Relaxed structures: Ni3InSnSe2

In Ni3InSnSe2, one Se atom in 8 was replaced by P or Te. All runs used one cell of 28 atoms, in which the atoms and the lattice relaxed.

Ni3InSnSe2 (R-3m), relaxed in optPBE-vdW (VASP):
{"group": "R-3m", "cell": {"a": 5.55, "c": 14.176}, "sites": [["In", "3a", 0, 0, 0], ["Ni", "9d", 0, 0.5, 0.5], ["Se", "6c", 0, 0, 0.2848], ["Sn", "3b", 0, 0, 0.5]]}

Ni3InSnSe2 (R-3m), relaxed in HSE06 (our DFT code):
{"group": "R-3m", "cell": {"a": 5.451, "c": 13.919}, "sites": [["In", "3a", 0, 0, 0], ["Ni", "9d", 0, 0.5, 0.5], ["Se", "6c", 0, 0, 0.2839], ["Sn", "3b", 0, 0, 0.5]]}

Ni3InSnSe2 (R-3m), relaxed in rev-vdW-DF2 (CP2K):
{"group": "R-3m", "cell": {"a": 5.502, "c": 14.147}, "sites": [["In", "3a", 0, 0, 0], ["Ni", "9d", 0, 0.5, 0.5], ["Se", "6c", 0, 0, 0.2854], ["Sn", "3b", 0, 0, 0.5]]}

P substituting for Se in Ni3InSnSe2 (R-3m), 1 in 8, relaxed in r2SCAN (our DFT code):
{"group": "R3m", "cell": {"a": 10.813, "c": 14.001}, "sites": [["In", "3a", 0, 0, 0.998], ["In", "9b", 0.169, 0.338, 0.3336], ["Ni", "9b", 0.0833, 0.1665, 0.1658], ["Ni", "9b", 0.1636, 0.0818, 0.8259], ["Ni", "18c", 0.0003, 0.2506, 0.5018], ["P", "3a", 0, 0, 0.7173], ["Se", "3a", 0, 0, 0.2854], ["Se", "9b", 0.1685, 0.3369, 0.0485], ["Se", "9b", 0.1701, 0.3403, 0.6179], ["Sn", "3a", 0, 0, 0.5231], ["Sn", "9b", 0.0003, 0.5001, 0.4969]]}

P substituting for Se in Ni3InSnSe2 (R-3m), 1 in 8, relaxed in PBEsol (our DFT code):
{"group": "R3m", "cell": {"a": 10.68, "c": 13.915}, "sites": [["In", "3a", 0, 0, 0.9984], ["In", "9b", 0.1693, 0.3386, 0.3334], ["Ni", "9b", 0.0833, 0.1665, 0.1666], ["Ni", "9b", 0.164, 0.082, 0.8267], ["Ni", "18c", 0.0004, 0.2504, 0.5009], ["P", "3a", 0, 0, 0.7157], ["Se", "3a", 0, 0, 0.2882], ["Se", "9b", 0.1678, 0.3357, 0.0463], ["Se", "9b", 0.1695, 0.3391, 0.6196], ["Sn", "3a", 0, 0, 0.5208], ["Sn", "9b", 0.0004, 0.5002, 0.4979]]}

P substituting for Se in Ni3InSnSe2 (R-3m), 1 in 8, relaxed in optPBE-vdW (VASP):
{"group": "R3m", "cell": {"a": 11.025, "c": 14.174}, "sites": [["In", "3a", 0, 0, 0.9986], ["In", "9b", 0.1697, 0.3395, 0.3333], ["Ni", "9b", 0.0834, 0.1668, 0.1671], ["Ni", "9b", 0.1629, 0.0815, 0.8255], ["Ni", "18c", 0.0007, 0.2507, 0.5013], ["P", "3a", 0, 0, 0.7167], ["Se", "3a", 0, 0, 0.2866], ["Se", "9b", 0.1679, 0.3359, 0.0485], ["Se", "9b", 0.1701, 0.3402, 0.6178], ["Sn", "3a", 0, 0, 0.5207], ["Sn", "9b", 0.0004, 0.5002, 0.4977]]}

P substituting for Se in Ni3InSnSe2 (R-3m), 1 in 8, relaxed in HSE06 (our DFT code):
{"group": "R3m", "cell": {"a": 10.816, "c": 13.954}, "sites": [["In", "3a", 0, 0, 0.9981], ["In", "9b", 0.1687, 0.3374, 0.3334], ["Ni", "9b", 0.0834, 0.1668, 0.1657], ["Ni", "9b", 0.1634, 0.0817, 0.8263], ["Ni", "18c", 0.0009, 0.2507, 0.5016], ["P", "3a", 0, 0, 0.7181], ["Se", "3a", 0, 0, 0.2844], ["Se", "9b", 0.1684, 0.3368, 0.0495], ["Se", "9b", 0.1701, 0.3402, 0.617], ["Sn", "3a", 0, 0, 0.5249], ["Sn", "9b", 0.1667, 0.3335, 0.8297]]}

Te substituting for Se in Ni3InSnSe2 (R-3m), 1 in 8, relaxed in r2SCAN (our DFT code):
{"group": "R3m", "cell": {"a": 10.909, "c": 14.134}, "sites": [["In", "3a", 0, 0, 0.0015], ["In", "9b", 0.0031, 0.5016, 0.9997], ["Ni", "9b", 0.0839, 0.1678, 0.1678], ["Ni", "9b", 0.1673, 0.0837, 0.8387], ["Ni", "18c", 0.0012, 0.251, 0.4983], ["Se", "3a", 0, 0, 0.2833], ["Se", "9b", 0.0015, 0.5008, 0.7159], ["Se", "9b", 0.0039, 0.5019, 0.2849], ["Sn", "3a", 0, 0, 0.4916], ["Sn", "9b", 0.0011, 0.5005, 0.5016], ["Te", "3a", 0, 0, 0.7083]]}

Te substituting for Se in Ni3InSnSe2 (R-3m), 1 in 8, relaxed in PBEsol (our DFT code):
{"group": "R3m", "cell": {"a": 10.757, "c": 14.066}, "sites": [["In", "3a", 0, 0, 0.0017], ["In", "9b", 0.0036, 0.5018, 0.9997], ["Ni", "9b", 0.0839, 0.1678, 0.1676], ["Ni", "9b", 0.1672, 0.0836, 0.8389], ["Ni", "18c", 0.0011, 0.2509, 0.4984], ["Se", "3a", 0, 0, 0.285], ["Se", "9b", 0.0016, 0.5008, 0.7139], ["Se", "9b", 0.0043, 0.5022, 0.2871], ["Sn", "3a", 0, 0, 0.4911], ["Sn", "9b", 0.0008, 0.5004, 0.5013], ["Te", "3a", 0, 0, 0.7062]]}

Te substituting for Se in Ni3InSnSe2 (R-3m), 1 in 8, relaxed in optPBE-vdW (VASP):
{"group": "R3m", "cell": {"a": 11.119, "c": 14.326}, "sites": [["In", "3a", 0, 0, 0.0018], ["In", "9b", 0.003, 0.5015, 0.9995], ["Ni", "9b", 0.0841, 0.1681, 0.1676], ["Ni", "9b", 0.167, 0.0835, 0.8391], ["Ni", "18c", 0.0016, 0.2513, 0.4982], ["Se", "3a", 0, 0, 0.2829], ["Se", "9b", 0.0012, 0.5006, 0.7159], ["Se", "9b", 0.0041, 0.5021, 0.2852], ["Sn", "3a", 0, 0, 0.4913], ["Sn", "9b", 0.001, 0.5005, 0.5015], ["Te", "3a", 0, 0, 0.7083]]}

Te substituting for Se in Ni3InSnSe2 (R-3m), 1 in 8, relaxed in HSE06 (our DFT code):
{"group": "R3m", "cell": {"a": 10.926, "c": 14.058}, "sites": [["In", "3a", 0, 0, 0.0008], ["In", "9b", 0.0026, 0.5013, 0.9998], ["Ni", "9b", 0.0837, 0.1673, 0.1674], ["Ni", "9b", 0.1687, 0.0844, 0.838], ["Ni", "18c", 0.0005, 0.2503, 0.4988], ["Se", "3a", 0, 0, 0.2823], ["Se", "9b", 0.0012, 0.5006, 0.7167], ["Se", "9b", 0.0039, 0.5019, 0.2842], ["Sn", "3a", 0, 0, 0.4916], ["Sn", "9b", 0.0012, 0.5006, 0.5015], ["Te", "3a", 0, 0, 0.7094]]}

Te substituting for Se in Ni3InSnSe2 (R-3m), 1 in 8, relaxed in rev-vdW-DF2 (CP2K):
{"group": "R3m", "cell": {"a": 11.027, "c": 14.318}, "sites": [["In", "3a", 0, 0, 0.0033], ["In", "9b", 0.0024, 0.5012, 0.9986], ["Ni", "9b", 0.0838, 0.1676, 0.1672], ["Ni", "9b", 0.1638, 0.0819, 0.8422], ["Ni", "18c", 0.0036, 0.2557, 0.4968], ["Se", "3a", 0, 0, 0.2833], ["Se", "9b", 0.0013, 0.5006, 0.7156], ["Se", "9b", 0.0046, 0.5023, 0.2857], ["Sn", "3a", 0, 0, 0.4904], ["Sn", "9b", 0.001, 0.5005, 0.5023], ["Te", "3a", 0, 0, 0.7073]]}
